Relaxed point defects in MgTa2O6 (P42/mnm)

Each is one defect in a periodic cell, named by the atoms that it adds and removes. Nearby atoms may have rearranged, and its site needn't be the most stable one. Unless it was free, the lattice is the bulk crystal's, which may come from another functional.

One interstitial He atom (HeMg2O12Ta4), relaxed in r2SCAN with the lattice free:
19
Lattice="4.8626 -0.0106 0 -0.0106 4.6505 0 0 0 9.167" pbc="T T T"
Mg 0 0 0.043
O 1.719 1.276 0.042
He -0.005 2.325 0.036
O 3.133 3.364 0.042
Ta 2.426 2.32 1.588
O 3.939 0.999 1.667
O 0.913 3.641 1.667
O 1.482 1.342 3.017
O 3.37 3.298 3.017
Ta 0 0 3.087
O 3.982 0.906 4.626
Mg 2.426 2.32 4.625
O 0.871 3.734 4.626
Ta 0 0 6.165
O 1.484 1.341 6.234
O 3.368 3.299 6.234
O 3.941 1.001 7.585
O 0.911 3.639 7.585
Ta 2.426 2.32 7.662
